Relaxed structures from a DFT study of a neutral As atom on Si's site in clean Si(001)-2×1, with its top two layers of Ge

They can include metastable forms and reference structures, such as a clean host or a free molecule. Learned potentials proposed many of the starting structures, and made any amorphous part.

A slab (AsGe32H32Si191, net moment 1 μB), relaxed in r2SCAN+rVV10 with the first 64 atoms held:
256
Lattice="15.3748 0 0 0 15.3748 0 0 0 32.5" pbc="T T F"
H 1.133 1.922 6
H 2.711 1.922 6
H 4.977 1.922 6
H 6.554 1.922 6
H 8.82 1.922 6
H 10.398 1.922 6
H 12.664 1.922 6
H 14.242 1.922 6
H 1.133 5.766 6
H 2.711 5.766 6
H 4.977 5.766 6
H 6.554 5.766 6
H 8.82 5.766 6
H 10.398 5.766 6
H 12.664 5.766 6
H 14.242 5.766 6
H 1.133 9.609 6
H 2.711 9.609 6
H 4.977 9.609 6
H 6.554 9.609 6
H 8.82 9.609 6
H 10.398 9.609 6
H 12.664 9.609 6
H 14.242 9.609 6
H 1.133 13.453 6
H 2.711 13.453 6
H 4.977 13.453 6
H 6.554 13.453 6
H 8.82 13.453 6
H 10.398 13.453 6
H 12.664 13.453 6
H 14.242 13.453 6
Si 0 1.922 6.968
Si 3.844 1.922 6.968
Si 7.687 1.922 6.968
Si 11.531 1.922 6.968
Si 0 5.766 6.968
Si 3.844 5.766 6.968
Si 7.687 5.766 6.968
Si 11.531 5.766 6.968
Si 0 9.609 6.968
Si 3.844 9.609 6.968
Si 7.687 9.609 6.968
Si 11.531 9.609 6.968
Si 0 13.453 6.968
Si 3.844 13.453 6.968
Si 7.687 13.453 6.968
Si 11.531 13.453 6.968
Si 0 0 8.327
Si 3.844 0 8.327
Si 7.687 0 8.327
Si 11.531 0 8.327
Si 0 3.844 8.327
Si 3.844 3.844 8.327
Si 7.687 3.844 8.327
Si 11.531 3.844 8.327
Si 0 7.687 8.327
Si 3.844 7.687 8.327
Si 7.687 7.687 8.327
Si 11.531 7.687 8.327
Si 0 11.531 8.327
Si 3.844 11.531 8.327
Si 7.687 11.531 8.327
Si 11.531 11.531 8.327
Si 1.922 0 9.682
Si 5.766 0 9.687
Si 9.609 0 9.682
Si 13.453 0 9.687
Si 1.922 3.844 9.682
Si 5.765 3.844 9.687
Si 9.609 3.844 9.682
Si 13.453 3.844 9.687
Si 1.922 7.688 9.682
Si 5.766 7.688 9.687
Si 9.609 7.688 9.682
Si 13.453 7.687 9.687
Si 1.922 11.531 9.682
Si 5.765 11.531 9.687
Si 9.609 11.531 9.682
Si 13.453 11.532 9.687
Si 1.922 1.922 11.038
Si 5.766 1.922 11.047
Si 9.61 1.922 11.038
Si 13.453 1.921 11.047
Si 1.921 5.766 11.038
Si 5.766 5.766 11.047
Si 9.61 5.766 11.038
Si 13.453 5.766 11.047
Si 1.921 9.61 11.038
Si 5.765 9.609 11.047
Si 9.609 9.609 11.038
Si 13.453 9.61 11.047
Si 1.922 13.453 11.038
Si 5.766 13.453 11.047
Si 9.609 13.453 11.038
Si 13.453 13.453 11.048
Si 0.005 1.921 12.401
Si 3.838 1.921 12.401
Si 7.693 1.921 12.401
Si 11.526 1.921 12.401
Si 0.005 5.765 12.401
Si 3.838 5.766 12.401
Si 7.693 5.765 12.401
Si 11.526 5.766 12.401
Si 0.005 9.61 12.401
Si 3.838 9.61 12.401
Si 7.693 9.61 12.401
Si 11.526 9.61 12.401
Si 0.006 13.452 12.402
Si 3.838 13.453 12.401
Si 7.693 13.452 12.401
Si 11.525 13.453 12.402
Si 0.007 -0.001 13.76
Si 3.834 0 13.761
Si 7.695 -0.001 13.76
Si 11.522 0 13.762
Si 0.009 3.843 13.76
Si 3.837 3.844 13.759
Si 7.699 3.843 13.76
Si 11.526 3.843 13.759
Si 0.005 7.688 13.759
Si 3.832 7.688 13.76
Si 7.694 7.688 13.759
Si 11.522 7.688 13.76
Si 0.009 11.531 13.762
Si 3.836 11.532 13.76
Si 7.697 11.531 13.761
Si 11.524 11.532 13.761
Si 1.92 0 15.138
Si 9.607 -0.001 15.138
Si 1.924 3.842 15.136
Si 5.768 3.842 15.1
Si 9.614 3.842 15.136
Si 13.455 3.843 15.103
Si 1.917 7.689 15.136
Si 5.763 7.689 15.1
Si 9.607 7.689 15.136
Si 13.451 7.689 15.103
Si 1.924 11.532 15.138
Si 5.767 11.533 15.102
Si 9.611 11.531 15.138
Si 13.454 11.533 15.103
Si 5.764 15.373 15.102
Si 13.452 15.372 15.103
Si 5.766 5.766 16.448
Si 1.922 1.923 16.504
Si 5.767 1.921 16.453
Si 9.613 1.922 16.503
Si 13.456 1.919 16.453
Si 1.916 5.766 16.499
Si 9.615 5.766 16.5
Si 13.453 5.766 16.453
Si 1.917 9.609 16.504
Si 5.763 9.61 16.453
Si 9.609 9.608 16.505
Si 13.45 9.612 16.453
Si 1.92 13.453 16.505
Si 5.766 13.453 16.457
Si 9.611 13.453 16.505
Si 13.453 13.453 16.458
Si 3.873 1.914 17.837
Si 7.663 1.917 17.836
Si 11.562 1.914 17.837
Si 15.35 1.922 17.84
Si 3.867 5.769 17.827
Si 7.664 5.762 17.827
Si 11.558 5.77 17.839
Si 15.347 5.761 17.839
Si 3.868 9.614 17.836
Si 7.658 9.617 17.837
Si 11.555 9.609 17.84
Si 15.344 9.617 17.837
Si 7.664 13.45 17.838
Si 3.867 13.456 17.838
Si 11.557 13.455 17.842
Si 15.349 13.451 17.843
Si 11.583 -0.001 19.208
Si 15.35 0 19.197
Si 3.859 3.848 19.182
Si 7.662 3.846 19.194
Si 11.572 3.84 19.184
Si 15.326 3.841 19.205
Si 3.868 7.685 19.194
Si 7.672 7.683 19.182
Si 11.58 7.69 19.205
Si 15.333 7.691 19.184
Si 3.863 11.534 19.194
Si 7.64 11.533 19.207
Si 11.556 11.531 19.197
Si 15.323 11.532 19.209
Si 3.891 15.373 19.207
Si 7.667 15.372 19.194
Si 1.931 -0.001 20.489
Si 1.914 3.834 20.483
Si 9.622 3.832 20.474
Si 1.908 7.7 20.475
Si 9.616 7.698 20.483
Si 1.91 11.535 20.487
Si 9.601 11.532 20.489
Si 9.621 15.372 20.487
Si 13.477 0 20.641
Si 5.751 3.799 20.595
Si 13.436 3.844 20.64
Si 5.779 7.732 20.595
Si 13.47 7.687 20.64
Si 5.741 11.533 20.628
Si 13.429 11.53 20.641
Si 5.789 15.373 20.628
Si 1.926 1.92 21.822
Si 9.625 1.92 21.814
Si 1.894 5.772 21.782
Si 9.634 5.761 21.781
Si 1.906 9.611 21.814
Si 9.604 9.611 21.823
Si 1.92 13.454 21.823
Si 9.61 13.453 21.823
Si 5.775 1.912 22.026
Si 13.457 1.923 22.021
As 5.765 5.765 22.015
Si 13.452 5.765 22.021
Si 5.755 9.619 22.026
Si 13.449 9.608 22.021
Si 5.765 13.453 22.018
Si 13.453 13.453 22.019
Ge 7.761 2.05 23.342
Ge 3.769 9.481 23.343
Ge 3.796 1.765 23.353
Ge 11.479 1.781 23.359
Ge 0.063 2.055 23.359
Ge 0.064 5.635 23.352
Ge 7.836 5.62 23.371
Ge 3.693 5.913 23.372
Ge 11.465 5.895 23.351
Ge 11.468 9.474 23.358
Ge 0.053 9.748 23.358
Ge 7.734 9.765 23.353
Ge 0.054 13.315 23.359
Ge 7.742 13.316 23.354
Ge 3.788 13.589 23.356
Ge 11.476 13.589 23.359
Ge 2.879 3.807 24.203
Ge 10.568 3.837 24.212
Ge 0.958 7.693 24.22
Ge 8.649 7.724 24.209
Ge 2.865 11.539 24.191
Ge 10.557 11.534 24.192
Ge 0.972 15.369 24.195
Ge 8.663 15.367 24.192
Ge 11.02 -0.001 25.045
Ge 0.521 3.844 25.043
Ge 11.009 7.685 25.043
Ge 0.51 11.53 25.045
Ge 8.196 11.538 25.046
Ge 3.335 15.367 25.047
Ge 8.188 3.811 25.058
Ge 3.341 7.721 25.06

A slab (AsGe32H32Si191, net moment 1 μB), relaxed in r2SCAN+rVV10 with the first 64 atoms held:
256
Lattice="15.3748 0 0 0 15.3748 0 0 0 32.5" pbc="T T F"
H 1.133 1.922 6
H 2.711 1.922 6
H 4.977 1.922 6
H 6.554 1.922 6
H 8.82 1.922 6
H 10.398 1.922 6
H 12.664 1.922 6
H 14.242 1.922 6
H 1.133 5.766 6
H 2.711 5.766 6
H 4.977 5.766 6
H 6.554 5.766 6
H 8.82 5.766 6
H 10.398 5.766 6
H 12.664 5.766 6
H 14.242 5.766 6
H 1.133 9.609 6
H 2.711 9.609 6
H 4.977 9.609 6
H 6.554 9.609 6
H 8.82 9.609 6
H 10.398 9.609 6
H 12.664 9.609 6
H 14.242 9.609 6
H 1.133 13.453 6
H 2.711 13.453 6
H 4.977 13.453 6
H 6.554 13.453 6
H 8.82 13.453 6
H 10.398 13.453 6
H 12.664 13.453 6
H 14.242 13.453 6
Si 0 1.922 6.968
Si 3.844 1.922 6.968
Si 7.687 1.922 6.968
Si 11.531 1.922 6.968
Si 0 5.766 6.968
Si 3.844 5.766 6.968
Si 7.687 5.766 6.968
Si 11.531 5.766 6.968
Si 0 9.609 6.968
Si 3.844 9.609 6.968
Si 7.687 9.609 6.968
Si 11.531 9.609 6.968
Si 0 13.453 6.968
Si 3.844 13.453 6.968
Si 7.687 13.453 6.968
Si 11.531 13.453 6.968
Si 0 0 8.327
Si 3.844 0 8.327
Si 7.687 0 8.327
Si 11.531 0 8.327
Si 0 3.844 8.327
Si 3.844 3.844 8.327
Si 7.687 3.844 8.327
Si 11.531 3.844 8.327
Si 0 7.687 8.327
Si 3.844 7.687 8.327
Si 7.687 7.687 8.327
Si 11.531 7.687 8.327
Si 0 11.531 8.327
Si 3.844 11.531 8.327
Si 7.687 11.531 8.327
Si 11.531 11.531 8.327
Si 1.922 0 9.682
Si 5.765 0 9.687
Si 9.609 0 9.682
Si 13.453 0 9.687
Si 1.922 3.844 9.682
Si 5.766 3.843 9.687
Si 9.609 3.844 9.682
Si 13.453 3.843 9.687
Si 1.922 7.688 9.682
Si 5.765 7.688 9.687
Si 9.609 7.688 9.682
Si 13.453 7.688 9.687
Si 1.922 11.531 9.682
Si 5.766 11.531 9.687
Si 9.609 11.531 9.682
Si 13.453 11.531 9.687
Si 1.922 1.922 11.038
Si 5.765 1.922 11.047
Si 9.609 1.922 11.038
Si 13.453 1.921 11.047
Si 1.921 5.766 11.038
Si 5.766 5.766 11.047
Si 9.61 5.766 11.038
Si 13.453 5.766 11.047
Si 1.922 9.609 11.038
Si 5.766 9.609 11.047
Si 9.61 9.61 11.038
Si 13.453 9.61 11.047
Si 1.922 13.453 11.038
Si 5.766 13.453 11.047
Si 9.609 13.453 11.038
Si 13.453 13.453 11.048
Si 0.005 1.921 12.401
Si 3.838 1.922 12.401
Si 7.693 1.921 12.401
Si 11.526 1.922 12.401
Si 0.005 5.765 12.401
Si 3.838 5.766 12.401
Si 7.693 5.765 12.401
Si 11.526 5.766 12.402
Si 0.005 9.609 12.401
Si 3.838 9.611 12.401
Si 7.693 9.61 12.401
Si 11.526 9.61 12.401
Si 0.006 13.453 12.402
Si 3.838 13.453 12.401
Si 7.693 13.453 12.401
Si 11.525 13.453 12.402
Si 0.01 0 13.762
Si 3.836 0 13.76
Si 7.698 -0.001 13.761
Si 11.524 0 13.76
Si 0.005 3.843 13.759
Si 3.832 3.844 13.76
Si 7.694 3.843 13.759
Si 11.522 3.844 13.76
Si 0.009 7.687 13.76
Si 3.837 7.688 13.759
Si 7.699 7.687 13.76
Si 11.526 7.688 13.759
Si 0.007 11.531 13.76
Si 3.833 11.532 13.761
Si 7.695 11.531 13.76
Si 11.521 11.531 13.762
Si 1.924 -0.001 15.138
Si 9.611 0 15.138
Si 1.917 3.842 15.136
Si 5.763 3.842 15.1
Si 9.607 3.842 15.136
Si 13.451 3.843 15.103
Si 1.924 7.689 15.136
Si 5.768 7.689 15.1
Si 9.613 7.689 15.136
Si 13.455 7.689 15.103
Si 1.919 11.531 15.138
Si 5.764 11.533 15.102
Si 9.607 11.532 15.138
Si 13.452 11.533 15.103
Si 5.767 15.373 15.102
Si 13.454 15.373 15.102
Si 5.766 5.766 16.448
Si 1.917 1.922 16.504
Si 5.764 1.921 16.453
Si 9.609 1.922 16.505
Si 13.449 1.919 16.453
Si 1.916 5.766 16.499
Si 9.615 5.765 16.499
Si 13.453 5.766 16.453
Si 1.922 9.609 16.505
Si 5.768 9.61 16.453
Si 9.614 9.609 16.504
Si 13.456 9.612 16.453
Si 1.92 13.453 16.504
Si 5.766 13.453 16.457
Si 9.611 13.453 16.505
Si 13.453 13.453 16.458
Si 3.868 1.917 17.836
Si 7.658 1.913 17.837
Si 11.555 1.921 17.84
Si 15.344 1.914 17.837
Si 3.867 5.762 17.827
Si 7.664 5.769 17.828
Si 11.558 5.761 17.839
Si 15.347 5.77 17.839
Si 3.873 9.618 17.837
Si 7.663 9.613 17.837
Si 11.562 9.616 17.837
Si 15.351 9.609 17.84
Si 3.867 13.45 17.837
Si 7.664 13.456 17.838
Si 11.557 13.451 17.842
Si 15.349 13.455 17.842
Si 11.555 0 19.198
Si 15.322 -0.001 19.208
Si 3.868 3.846 19.194
Si 7.672 3.847 19.182
Si 11.579 3.84 19.205
Si 15.333 3.841 19.184
Si 3.858 7.684 19.182
Si 7.663 7.685 19.194
Si 11.572 7.69 19.184
Si 15.326 7.69 19.205
Si 3.891 11.533 19.206
Si 7.668 11.534 19.194
Si 11.583 11.532 19.208
Si 15.35 11.531 19.197
Si 3.863 15.372 19.194
Si 7.64 15.373 19.207
Si 9.6 -0.001 20.489
Si 1.908 3.833 20.474
Si 9.616 3.833 20.484
Si 1.915 7.699 20.484
Si 9.623 7.699 20.475
Si 1.931 11.533 20.488
Si 9.621 11.534 20.487
Si 1.91 15.373 20.487
Si 13.429 0 20.641
Si 5.78 3.798 20.595
Si 13.47 3.844 20.64
Si 5.751 7.733 20.595
Si 13.436 7.687 20.64
Si 5.79 11.533 20.627
Si 13.477 11.53 20.64
Si 5.741 15.372 20.627
Si 1.905 1.923 21.814
Si 9.602 1.919 21.825
Si 1.898 5.761 21.78
Si 9.633 5.771 21.78
Si 1.929 9.613 21.824
Si 9.626 9.61 21.815
Si 1.922 13.453 21.821
Si 9.61 13.453 21.821
Si 5.754 1.911 22.026
Si 13.448 1.923 22.021
As 5.766 5.765 22.013
Si 13.453 5.765 22.02
Si 5.776 9.62 22.027
Si 13.458 9.608 22.021
Si 5.765 13.452 22.017
Si 13.453 13.452 22.019
Ge 3.768 2.052 23.341
Ge 0.067 5.891 23.35
Ge 7.762 9.478 23.342
Ge 0.051 1.777 23.358
Ge 7.733 1.763 23.353
Ge 11.467 2.06 23.359
Ge 3.697 5.621 23.372
Ge 11.465 5.638 23.35
Ge 7.835 5.908 23.372
Ge 0.063 9.47 23.359
Ge 3.797 9.767 23.354
Ge 11.479 9.752 23.359
Ge 3.789 13.317 23.356
Ge 11.477 13.319 23.358
Ge 0.056 13.584 23.357
Ge 7.742 13.586 23.355
Ge 10.557 -0.001 24.192
Ge 0.962 3.832 24.214
Ge 8.646 3.804 24.209
Ge 2.883 7.725 24.209
Ge 10.569 7.697 24.212
Ge 0.974 11.529 24.194
Ge 8.665 11.535 24.192
Ge 2.866 15.368 24.191
Ge 11.007 3.85 25.042
Ge 0.522 7.68 25.041
Ge 3.335 11.541 25.047
Ge 11.02 11.535 25.044
Ge 0.51 15.368 25.042
Ge 8.195 15.363 25.045
Ge 3.344 3.812 25.058
Ge 8.188 7.717 25.058

A slab (AsGe32H32Si191, net moment 1 μB), relaxed in r2SCAN+rVV10 with the first 64 atoms held:
256
Lattice="15.3748 0 0 0 15.3748 0 0 0 32.5" pbc="T T F"
H 1.133 1.922 6
H 2.711 1.922 6
H 4.977 1.922 6
H 6.554 1.922 6
H 8.82 1.922 6
H 10.398 1.922 6
H 12.664 1.922 6
H 14.242 1.922 6
H 1.133 5.766 6
H 2.711 5.766 6
H 4.977 5.766 6
H 6.554 5.766 6
H 8.82 5.766 6
H 10.398 5.766 6
H 12.664 5.766 6
H 14.242 5.766 6
H 1.133 9.609 6
H 2.711 9.609 6
H 4.977 9.609 6
H 6.554 9.609 6
H 8.82 9.609 6
H 10.398 9.609 6
H 12.664 9.609 6
H 14.242 9.609 6
H 1.133 13.453 6
H 2.711 13.453 6
H 4.977 13.453 6
H 6.554 13.453 6
H 8.82 13.453 6
H 10.398 13.453 6
H 12.664 13.453 6
H 14.242 13.453 6
Si 0 1.922 6.968
Si 3.844 1.922 6.968
Si 7.687 1.922 6.968
Si 11.531 1.922 6.968
Si 0 5.766 6.968
Si 3.844 5.766 6.968
Si 7.687 5.766 6.968
Si 11.531 5.766 6.968
Si 0 9.609 6.968
Si 3.844 9.609 6.968
Si 7.687 9.609 6.968
Si 11.531 9.609 6.968
Si 0 13.453 6.968
Si 3.844 13.453 6.968
Si 7.687 13.453 6.968
Si 11.531 13.453 6.968
Si 0 0 8.327
Si 3.844 0 8.327
Si 7.687 0 8.327
Si 11.531 0 8.327
Si 0 3.844 8.327
Si 3.844 3.844 8.327
Si 7.687 3.844 8.327
Si 11.531 3.844 8.327
Si 0 7.687 8.327
Si 3.844 7.687 8.327
Si 7.687 7.687 8.327
Si 11.531 7.687 8.327
Si 0 11.531 8.327
Si 3.844 11.531 8.327
Si 7.687 11.531 8.327
Si 11.531 11.531 8.327
Si 1.922 0 9.682
Si 5.766 0 9.687
Si 9.609 0 9.682
Si 13.453 0 9.687
Si 1.922 3.844 9.682
Si 5.765 3.844 9.687
Si 9.609 3.844 9.682
Si 13.453 3.844 9.687
Si 1.922 7.688 9.682
Si 5.766 7.687 9.687
Si 9.609 7.688 9.682
Si 13.453 7.687 9.687
Si 1.922 11.531 9.682
Si 5.765 11.531 9.686
Si 9.609 11.531 9.682
Si 13.453 11.531 9.687
Si 1.922 1.922 11.038
Si 5.765 1.922 11.047
Si 9.609 1.922 11.038
Si 13.453 1.922 11.047
Si 1.922 5.766 11.038
Si 5.765 5.766 11.047
Si 9.609 5.766 11.038
Si 13.453 5.766 11.047
Si 1.922 9.609 11.039
Si 5.765 9.609 11.047
Si 9.609 9.609 11.038
Si 13.453 9.609 11.047
Si 1.922 13.453 11.038
Si 5.765 13.453 11.047
Si 9.609 13.453 11.038
Si 13.453 13.453 11.047
Si 0.005 1.922 12.402
Si 3.839 1.922 12.401
Si 7.692 1.921 12.401
Si 11.526 1.921 12.401
Si 0.005 5.765 12.402
Si 3.838 5.766 12.402
Si 7.692 5.765 12.401
Si 11.526 5.766 12.401
Si 0.005 9.61 12.401
Si 3.839 9.609 12.402
Si 7.692 9.61 12.401
Si 11.526 9.61 12.401
Si 0.005 13.452 12.401
Si 3.838 13.454 12.401
Si 7.692 13.453 12.401
Si 11.526 13.453 12.401
Si 0.008 -0.001 13.76
Si 3.835 0 13.762
Si 7.693 -0.001 13.76
Si 11.522 0 13.761
Si 0.011 3.843 13.762
Si 3.837 3.844 13.76
Si 7.697 3.843 13.76
Si 11.526 3.844 13.759
Si 0.007 7.687 13.76
Si 3.833 7.688 13.762
Si 7.692 7.688 13.759
Si 11.521 7.688 13.76
Si 0.009 11.531 13.762
Si 3.836 11.532 13.76
Si 7.697 11.531 13.761
Si 11.525 11.532 13.76
Si 1.92 -0.001 15.137
Si 5.765 -0.001 15.105
Si 1.925 3.844 15.138
Si 5.767 3.843 15.101
Si 9.613 3.842 15.134
Si 13.455 3.843 15.103
Si 1.919 7.688 15.138
Si 5.763 7.688 15.103
Si 9.605 7.689 15.134
Si 13.451 7.688 15.101
Si 1.924 11.532 15.137
Si 5.766 11.534 15.101
Si 9.612 11.533 15.136
Si 13.454 11.532 15.105
Si 9.606 15.373 15.136
Si 13.452 15.372 15.101
Si 1.924 1.921 16.503
Si 5.766 1.923 16.455
Si 9.611 1.921 16.5
Si 13.458 1.919 16.453
Si 1.922 5.766 16.504
Si 5.763 5.764 16.453
Si 9.609 5.766 16.498
Si 13.456 5.767 16.453
Si 1.92 9.61 16.503
Si 5.761 9.613 16.453
Si 9.607 9.61 16.5
Si 13.452 9.608 16.455
Si 1.922 13.453 16.503
Si 5.766 13.453 16.457
Si 9.609 13.453 16.505
Si 13.452 13.453 16.457
Si 3.87 1.919 17.84
Si 7.666 1.919 17.837
Si 11.559 1.908 17.832
Si 15.353 1.921 17.838
Si 3.869 5.769 17.84
Si 7.663 5.76 17.832
Si 11.556 5.771 17.832
Si 15.349 5.763 17.84
Si 3.866 9.61 17.838
Si 7.659 9.623 17.833
Si 11.553 9.612 17.837
Si 15.348 9.612 17.84
Si 3.868 13.455 17.838
Si 7.664 13.45 17.841
Si 11.555 13.456 17.841
Si 15.35 13.451 17.839
Si 3.895 -0.001 19.202
Si 7.665 -0.001 19.196
Si 15.351 -0.001 19.196
Si 3.874 3.844 19.193
Si 7.634 3.842 19.201
Si 11.581 3.84 19.174
Si 15.33 3.841 19.201
Si 3.888 7.69 19.201
Si 7.637 7.691 19.174
Si 11.585 7.689 19.201
Si 15.345 7.687 19.193
Si 3.868 11.533 19.196
Si 7.64 11.533 19.211
Si 11.553 11.532 19.196
Si 15.323 11.532 19.203
Si 11.579 15.373 19.211
Si 9.621 3.785 20.441
Si 9.597 7.746 20.441
Si 1.935 0 20.481
Si 9.618 0.002 20.492
Si 1.917 3.843 20.481
Si 1.927 7.689 20.481
Si 1.909 11.532 20.481
Si 9.601 11.528 20.492
Si 13.476 -0.002 20.638
Si 5.747 3.837 20.64
Si 13.439 3.837 20.633
Si 5.78 7.694 20.634
Si 13.471 7.694 20.64
Si 5.742 11.532 20.638
Si 13.43 11.532 20.632
Si 5.789 15.373 20.632
Si 1.93 1.922 21.813
Si 9.63 1.917 21.846
Si 1.922 5.766 21.813
As 9.609 5.766 21.764
Si 1.914 9.61 21.813
Si 9.589 9.614 21.846
Si 1.922 13.454 21.816
Si 9.609 13.453 21.822
Si 5.772 1.913 22.017
Si 13.456 1.919 22.019
Si 5.771 5.769 22.003
Si 13.447 5.762 22.003
Si 5.762 9.612 22.02
Si 13.446 9.618 22.018
Si 5.767 13.455 22.017
Si 13.451 13.451 22.017
Ge 3.794 1.783 23.357
Ge 11.493 1.772 23.375
Ge 0.065 2.057 23.351
Ge 7.749 2.052 23.359
Ge 0.051 5.628 23.354
Ge 7.735 5.664 23.391
Ge 3.792 5.901 23.354
Ge 11.482 5.868 23.391
Ge 3.779 9.472 23.352
Ge 11.469 9.478 23.359
Ge 0.05 9.747 23.356
Ge 7.726 9.758 23.374
Ge 0.055 13.315 23.356
Ge 7.743 13.324 23.359
Ge 3.788 13.589 23.356
Ge 11.475 13.581 23.359
Ge 2.881 3.841 24.193
Ge 0.962 7.688 24.193
Ge 2.869 11.532 24.192
Ge 10.545 11.533 24.19
Ge 0.974 15.372 24.192
Ge 8.673 15.372 24.19
Ge 10.577 3.805 24.264
Ge 8.639 7.726 24.269
Ge 0.515 3.842 25.042
Ge 8.204 3.847 25.037
Ge 3.329 7.688 25.042
Ge 11.014 7.684 25.038
Ge 0.507 11.531 25.046
Ge 8.191 11.546 25.049
Ge 3.337 15.373 25.046
Ge 11.027 15.359 25.049
